Relaxed structures from a DFT study of interstitial H at the C core of the Lomer edge dislocation in SiC (F-43m)

They can include metastable forms and reference structures, such as a clean host or a free molecule. Learned potentials proposed many of the starting structures, and made any amorphous part.

The defect in the dipole's cell (C280HSi280, charge +1), relaxed in r2SCAN:
561
Lattice="15.3561 -15.482 -1.5404 15.3562 15.482 1.5401 0 0 12.3218" pbc="T T T"
Si 15.322 -13.819 0.002
C 13.92 -12.652 0.001
C 16.973 -12.725 0.001
Si 15.752 -9.398 0
Si 18.832 -9.44 0.001
Si 12.74 -9.325 0.001
Si 9.729 -9.214 0.001
C 20.431 -8.353 0.002
C 14.276 -8.268 -0.001
C 17.314 -8.305 0
C 8.188 -8.199 0
C 11.271 -8.212 0
Si 6.648 -5.164 0
Si 9.725 -5.164 0
Si 12.734 -5.075 -0.001
Si 15.731 -4.99 -0.001
Si 18.822 -4.949 -0.001
Si 21.981 -4.862 -0.01
Si 25.108 -4.863 -0.009
C 8.187 -4.179 0
C 5.177 -4.06 0.001
C 11.197 -4.06 -0.001
C 14.161 -3.905 -0.001
C 17.21 -3.858 -0.002
C 20.332 -3.791 0
C 26.756 -3.792 0.001
C 23.544 -3.667 -0.031
Si 7.036 -1.042 0.001
Si 9.337 -1.041 0
Si 4.184 -0.675 0.001
Si 12.188 -0.674 -0.001
Si 1.135 -0.581 0.001
Si 15.238 -0.58 -0.001
Si 18.344 -0.515 -0.003
Si 28.743 -0.516 0
Si 21.529 -0.374 -0.002
Si 25.56 -0.374 0
C 15.073 -14.904 1.541
Si 14.08 -11.566 1.541
Si 17.13 -11.631 1.541
C 18.763 -10.56 1.541
C 15.667 -10.49 1.54
C 12.677 -10.38 1.54
Si 8.187 -7.186 1.54
Si 11.273 -7.191 1.541
Si 14.289 -7.2 1.54
Si 17.328 -7.193 1.54
Si 20.441 -7.198 1.539
Si 23.544 -7.199 1.54
C 6.64 -6.179 1.541
C 9.735 -6.179 1.54
C 12.778 -6.121 1.54
C 15.786 -6.083 1.539
C 18.865 -6.074 1.54
C 21.989 -6.029 1.537
Si 8.187 -3.176 1.541
Si 5.25 -3.019 1.541
Si 11.123 -3.018 1.54
Si 14.036 -2.821 1.539
Si 17.092 -2.759 1.538
Si 20.254 -2.669 1.537
Si 26.834 -2.669 1.539
Si 23.545 -2.545 1.518
C 6.77 -2.05 1.541
C 9.603 -2.05 1.54
C 3.932 -1.757 1.542
C 12.441 -1.755 1.539
C 15.459 -1.666 1.539
C 18.553 -1.608 1.538
C 28.534 -1.609 1.541
C 21.764 -1.477 1.539
C 25.323 -1.478 1.541
Si 6.242 1.439 1.541
Si 10.13 1.44 1.54
Si 3.057 1.601 1.542
Si 13.316 1.602 1.54
Si 16.408 1.663 1.539
Si 19.43 1.755 1.539
Si 27.658 1.755 1.542
Si 22.255 2.07 1.537
Si 24.834 2.07 1.54
C 8.188 2.41 1.541
C 4.784 2.656 1.541
C 11.59 2.656 1.54
C 14.758 2.757 1.54
C 17.812 2.829 1.541
C 20.704 3.04 1.54
C 26.384 3.04 1.541
C 23.544 3.313 1.54
Si 6.624 5.95 1.541
Si 9.751 5.95 1.541
Si 12.899 6.042 1.542
Si 15.979 6.085 1.541
Si 18.991 6.157 1.54
Si 22.002 6.269 1.54
C 8.188 7.111 1.542
C 11.3 7.128 1.542
C 14.417 7.176 1.541
C 17.455 7.213 1.542
C 20.461 7.27 1.541
Si 18.996 10.407 1.541
Si 12.909 10.533 1.542
Si 16 10.492 1.541
C 14.521 11.623 1.541
C 17.569 11.576 1.542
Si 15.322 -13.82 3.082
C 13.92 -12.652 3.08
C 16.973 -12.725 3.081
Si 15.752 -9.398 3.08
Si 18.833 -9.439 3.08
Si 12.74 -9.325 3.081
Si 9.729 -9.214 3.081
C 14.277 -8.268 3.08
C 17.314 -8.305 3.08
C 20.434 -8.35 3.08
C 8.188 -8.199 3.081
C 11.271 -8.212 3.08
Si 6.648 -5.164 3.081
Si 9.725 -5.164 3.08
Si 12.734 -5.075 3.08
Si 15.731 -4.99 3.08
Si 18.823 -4.948 3.08
Si 21.972 -4.876 3.08
Si 25.116 -4.876 3.081
C 8.187 -4.179 3.081
C 5.177 -4.061 3.082
C 11.197 -4.06 3.08
C 14.162 -3.905 3.079
C 17.212 -3.858 3.079
C 20.337 -3.788 3.08
C 26.75 -3.789 3.081
C 23.544 -3.685 3.08
Si 7.036 -1.042 3.081
Si 9.337 -1.041 3.08
Si 4.183 -0.675 3.082
Si 12.189 -0.674 3.08
Si 1.133 -0.581 3.082
Si 15.24 -0.58 3.079
Si 18.348 -0.517 3.079
Si 28.739 -0.517 3.082
Si 21.546 -0.375 3.079
Si 25.543 -0.375 3.082
C 5.903 0.379 3.081
C 10.471 0.379 3.08
C 2.804 0.518 3.082
C 13.569 0.518 3.08
C 16.658 0.579 3.08
C 19.755 0.674 3.08
C 27.333 0.674 3.081
C 22.729 1.061 3.08
C 24.359 1.061 3.081
Si 8.187 3.583 3.081
Si 4.912 3.764 3.082
Si 11.462 3.765 3.081
Si 14.601 3.852 3.08
Si 17.651 3.916 3.08
Si 20.608 4.09 3.08
Si 26.48 4.09 3.081
Si 23.544 4.276 3.08
C 6.598 4.785 3.081
C 9.777 4.785 3.081
C 12.968 4.921 3.081
C 16.064 4.991 3.081
C 19.055 5.102 3.081
C 22.014 5.263 3.08
C 25.074 5.263 3.081
Si 11.291 8.284 3.08
Si 14.403 8.289 3.082
Si 17.442 8.283 3.081
Si 20.457 8.292 3.081
C 12.866 9.407 3.082
C 15.944 9.398 3.082
C 18.953 9.361 3.082
C 9.742 9.453 3.078
Si 14.639 12.723 3.081
Si 17.693 12.66 3.082
C 16.272 13.815 3.082
C 15.076 -14.903 4.622
Si 14.08 -11.566 4.621
Si 17.13 -11.63 4.621
C 18.763 -10.56 4.62
C 15.667 -10.49 4.62
C 12.677 -10.38 4.62
Si 8.187 -7.187 4.621
Si 11.273 -7.191 4.621
Si 14.289 -7.2 4.62
Si 17.328 -7.193 4.62
Si 20.441 -7.198 4.621
Si 23.544 -7.199 4.621
C 6.64 -6.179 4.621
C 9.735 -6.179 4.621
C 12.778 -6.121 4.62
C 15.786 -6.083 4.619
C 18.865 -6.074 4.619
C 21.989 -6.029 4.623
Si 8.187 -3.176 4.621
Si 5.25 -3.019 4.622
Si 11.123 -3.018 4.62
Si 14.036 -2.821 4.62
Si 17.092 -2.759 4.62
Si 20.254 -2.669 4.622
Si 26.834 -2.669 4.624
Si 23.545 -2.545 4.642
C 6.77 -2.05 4.622
C 9.603 -2.05 4.62
C 3.932 -1.757 4.622
C 12.441 -1.755 4.62
C 15.459 -1.666 4.62
C 18.553 -1.608 4.62
C 28.534 -1.609 4.623
C 21.764 -1.477 4.62
C 25.323 -1.478 4.622
Si 6.242 1.439 4.621
Si 10.13 1.44 4.62
Si 3.057 1.601 4.622
Si 13.317 1.602 4.62
Si 16.408 1.663 4.619
Si 19.43 1.755 4.619
Si 27.658 1.755 4.622
Si 22.255 2.07 4.621
Si 24.834 2.07 4.624
C 8.188 2.41 4.621
C 4.784 2.656 4.621
C 11.59 2.655 4.62
C 14.758 2.757 4.62
C 17.812 2.829 4.62
C 20.704 3.04 4.62
C 26.384 3.04 4.621
C 23.544 3.313 4.621
Si 6.625 5.951 4.621
Si 9.751 5.952 4.621
Si 12.898 6.043 4.621
Si 15.979 6.084 4.621
Si 18.991 6.157 4.62
Si 22.001 6.269 4.62
C 8.188 7.115 4.621
C 11.298 7.132 4.621
C 14.417 7.176 4.622
C 17.454 7.213 4.622
C 20.461 7.27 4.621
Si 18.995 10.407 4.622
Si 12.909 10.534 4.622
Si 15.999 10.492 4.622
C 14.519 11.623 4.622
C 17.568 11.576 4.622
Si 15.323 -13.819 6.163
C 13.921 -12.652 6.161
C 16.974 -12.724 6.161
Si 15.752 -9.398 6.161
Si 18.832 -9.441 6.16
Si 12.74 -9.325 6.161
Si 9.729 -9.214 6.161
C 20.431 -8.353 6.159
C 14.276 -8.268 6.16
C 17.314 -8.305 6.16
C 8.188 -8.199 6.161
C 11.271 -8.212 6.161
Si 6.648 -5.164 6.161
Si 9.725 -5.164 6.161
Si 12.734 -5.075 6.16
Si 15.73 -4.99 6.16
Si 18.822 -4.949 6.16
Si 21.981 -4.862 6.17
Si 25.108 -4.863 6.171
C 8.187 -4.179 6.161
C 5.177 -4.061 6.162
C 11.197 -4.06 6.16
C 14.161 -3.905 6.16
C 17.21 -3.858 6.16
C 20.332 -3.791 6.16
C 26.756 -3.792 6.161
C 23.544 -3.667 6.192
Si 7.036 -1.042 6.162
Si 9.337 -1.042 6.16
Si 4.184 -0.675 6.162
Si 12.188 -0.674 6.16
Si 1.135 -0.581 6.163
Si 15.238 -0.58 6.16
Si 18.344 -0.516 6.161
Si 28.743 -0.516 6.164
Si 21.529 -0.374 6.161
Si 25.56 -0.374 6.163
C 5.904 0.379 6.162
C 10.47 0.38 6.16
C 2.806 0.518 6.162
C 13.568 0.519 6.16
C 16.655 0.58 6.16
C 19.748 0.679 6.157
C 27.339 0.679 6.159
C 22.727 1.058 6.162
C 24.362 1.057 6.163
Si 8.187 3.583 6.161
Si 4.912 3.764 6.161
Si 11.462 3.765 6.16
Si 14.6 3.852 6.16
Si 17.651 3.916 6.16
Si 20.608 4.09 6.16
Si 26.481 4.09 6.162
Si 23.544 4.277 6.161
C 6.598 4.785 6.16
C 9.777 4.785 6.16
C 12.968 4.921 6.16
C 16.064 4.991 6.161
C 19.055 5.102 6.161
C 22.013 5.263 6.161
C 25.074 5.263 6.161
Si 11.291 8.284 6.162
Si 14.403 8.289 6.161
Si 17.442 8.283 6.162
Si 20.457 8.292 6.161
C 12.866 9.407 6.161
C 15.944 9.398 6.162
C 18.953 9.361 6.162
C 9.742 9.453 6.164
Si 14.639 12.723 6.163
Si 17.693 12.66 6.162
C 16.272 13.815 6.162
C 15.078 -14.902 7.702
Si 14.08 -11.567 7.702
Si 17.13 -11.63 7.702
C 18.763 -10.56 7.701
C 15.667 -10.49 7.701
C 12.677 -10.38 7.701
Si 8.187 -7.187 7.701
Si 11.272 -7.191 7.701
Si 14.289 -7.2 7.701
Si 17.328 -7.193 7.701
Si 20.438 -7.202 7.698
Si 23.544 -7.205 7.699
C 6.64 -6.179 7.702
C 9.734 -6.179 7.701
C 12.778 -6.121 7.7
C 15.785 -6.083 7.7
C 18.865 -6.075 7.7
C 21.983 -6.043 7.697
Si 8.187 -3.176 7.701
Si 5.251 -3.019 7.702
Si 11.122 -3.019 7.7
Si 14.033 -2.821 7.7
Si 17.085 -2.758 7.701
Si 20.237 -2.667 7.697
Si 26.851 -2.667 7.699
C 6.771 -2.05 7.702
C 9.603 -2.05 7.7
C 3.935 -1.756 7.703
C 12.439 -1.755 7.7
C 15.453 -1.666 7.7
C 18.539 -1.608 7.701
C 28.548 -1.608 7.704
C 21.708 -1.472 7.684
C 25.38 -1.472 7.686
Si 6.243 1.44 7.702
Si 10.13 1.44 7.7
Si 3.058 1.602 7.702
Si 13.315 1.602 7.7
Si 16.406 1.664 7.7
Si 19.428 1.754 7.702
Si 27.659 1.754 7.704
Si 22.254 2.07 7.701
Si 24.835 2.07 7.704
C 8.188 2.411 7.701
C 4.785 2.656 7.702
C 11.59 2.656 7.701
C 14.757 2.758 7.701
C 17.811 2.83 7.7
C 20.704 3.04 7.7
C 26.385 3.04 7.701
C 23.544 3.314 7.7
Si 6.624 5.95 7.7
Si 9.751 5.95 7.7
Si 12.899 6.042 7.701
Si 15.979 6.084 7.701
Si 18.991 6.157 7.701
Si 22.001 6.268 7.701
C 8.188 7.111 7.7
C 11.3 7.128 7.7
C 14.417 7.176 7.702
C 17.455 7.213 7.702
C 20.461 7.27 7.702
Si 18.996 10.407 7.702
Si 12.909 10.533 7.702
Si 16 10.492 7.702
C 14.521 11.623 7.703
C 17.569 11.576 7.703
Si 23.545 -2.456 7.833
Si 15.324 -13.819 9.243
C 13.921 -12.652 9.243
C 16.974 -12.724 9.242
Si 15.752 -9.398 9.241
Si 18.833 -9.44 9.241
Si 12.74 -9.325 9.242
Si 9.729 -9.214 9.242
C 20.432 -8.353 9.241
C 14.276 -8.268 9.241
C 17.314 -8.305 9.241
C 8.188 -8.199 9.242
C 11.271 -8.212 9.241
Si 6.648 -5.164 9.242
Si 9.725 -5.165 9.241
Si 12.733 -5.076 9.241
Si 15.73 -4.991 9.24
Si 18.823 -4.948 9.24
Si 21.978 -4.896 9.241
Si 25.111 -4.896 9.242
C 8.187 -4.179 9.242
C 5.178 -4.061 9.243
C 11.197 -4.06 9.241
C 14.16 -3.905 9.24
C 17.209 -3.859 9.24
C 20.335 -3.791 9.24
C 23.544 -3.779 9.241
C 26.752 -3.791 9.242
H 23.543 -1.427 9.242
Si 7.036 -1.042 9.242
Si 9.336 -1.041 9.241
Si 4.185 -0.675 9.243
Si 12.187 -0.674 9.241
Si 1.137 -0.58 9.243
Si 15.236 -0.579 9.24
Si 18.343 -0.514 9.24
Si 28.744 -0.514 9.243
Si 21.548 -0.383 9.24
Si 25.541 -0.383 9.242
C 5.905 0.38 9.242
C 10.469 0.38 9.241
C 2.807 0.519 9.243
C 13.567 0.519 9.241
C 16.652 0.581 9.241
C 19.746 0.681 9.24
C 27.341 0.681 9.242
C 22.727 1.065 9.241
C 24.361 1.064 9.242
Si 8.187 3.583 9.241
Si 4.913 3.765 9.242
Si 11.462 3.765 9.241
Si 14.6 3.852 9.241
Si 17.65 3.916 9.241
Si 20.608 4.09 9.241
Si 26.481 4.09 9.242
Si 23.544 4.276 9.241
C 6.598 4.785 9.241
C 9.777 4.785 9.241
C 12.968 4.921 9.241
C 16.064 4.991 9.242
C 19.055 5.102 9.242
C 22.013 5.263 9.241
C 25.075 5.263 9.242
Si 11.293 8.28 9.239
Si 14.403 8.289 9.242
Si 17.442 8.283 9.242
Si 20.457 8.291 9.241
C 9.749 9.439 9.238
C 12.866 9.406 9.242
C 15.945 9.398 9.243
C 18.953 9.36 9.243
Si 14.646 12.724 9.244
Si 17.696 12.66 9.243
C 16.277 13.815 9.243
Si 23.545 -2.455 10.649
C 15.076 -14.903 10.783
Si 14.08 -11.566 10.783
Si 17.13 -11.63 10.783
C 18.763 -10.56 10.782
C 15.667 -10.49 10.782
C 12.677 -10.38 10.782
Si 8.187 -7.187 10.782
Si 11.272 -7.191 10.782
Si 14.289 -7.2 10.781
Si 17.328 -7.193 10.781
Si 20.438 -7.202 10.784
Si 23.544 -7.204 10.783
C 6.64 -6.179 10.782
C 9.734 -6.179 10.782
C 12.778 -6.121 10.781
C 15.785 -6.083 10.781
C 18.865 -6.075 10.781
C 21.983 -6.043 10.785
Si 8.187 -3.176 10.782
Si 5.251 -3.019 10.783
Si 11.122 -3.019 10.781
Si 14.033 -2.821 10.78
Si 17.085 -2.758 10.779
Si 20.237 -2.667 10.784
Si 26.851 -2.667 10.786
C 6.771 -2.05 10.783
C 9.603 -2.05 10.781
C 3.934 -1.756 10.783
C 12.439 -1.755 10.781
C 15.453 -1.666 10.78
C 18.539 -1.608 10.779
C 28.548 -1.608 10.782
C 21.708 -1.472 10.797
C 25.38 -1.472 10.798
Si 6.243 1.44 10.783
Si 10.13 1.44 10.781
Si 3.058 1.602 10.783
Si 13.315 1.602 10.781
Si 16.406 1.664 10.78
Si 19.429 1.754 10.779
Si 27.659 1.754 10.781
Si 22.254 2.07 10.779
Si 24.835 2.07 10.781
C 8.188 2.411 10.782
C 4.785 2.656 10.782
C 11.59 2.656 10.781
C 14.757 2.758 10.782
C 17.811 2.83 10.782
C 20.704 3.04 10.782
C 26.385 3.04 10.783
C 23.544 3.314 10.782
Si 6.624 5.95 10.782
Si 9.751 5.95 10.782
Si 12.898 6.042 10.782
Si 15.979 6.084 10.782
Si 18.991 6.157 10.781
Si 22.001 6.268 10.781
C 8.188 7.111 10.782
C 11.299 7.129 10.782
C 14.417 7.176 10.783
C 17.455 7.213 10.783
C 20.461 7.27 10.782
Si 18.996 10.407 10.783
Si 12.908 10.534 10.783
Si 16.001 10.491 10.783
C 14.522 11.622 10.783
C 17.57 11.576 10.783
C 5.904 0.379 12.323
C 10.47 0.38 12.321
C 2.806 0.518 12.323
C 13.568 0.519 12.321
C 16.655 0.58 12.321
C 19.748 0.679 12.324
C 27.339 0.679 12.325
C 22.727 1.058 12.319
C 24.362 1.057 12.321
Si 8.187 3.583 12.322
Si 4.912 3.765 12.323
Si 11.462 3.765 12.322
Si 14.6 3.852 12.322
Si 17.651 3.916 12.321
Si 20.608 4.09 12.321
Si 26.481 4.09 12.323
Si 23.544 4.277 12.322
C 6.598 4.785 12.323
C 9.777 4.785 12.322
C 12.968 4.921 12.322
C 16.064 4.991 12.323
C 19.055 5.102 12.323
C 22.014 5.263 12.322
C 25.075 5.263 12.322
Si 11.293 8.28 12.325
Si 14.403 8.289 12.323
Si 17.442 8.283 12.323
Si 20.457 8.291 12.322
C 9.749 9.439 12.326
C 12.866 9.406 12.323
C 15.945 9.398 12.323
C 18.953 9.361 12.323
Si 14.646 12.724 12.322
Si 17.696 12.66 12.323
C 16.277 13.815 12.323
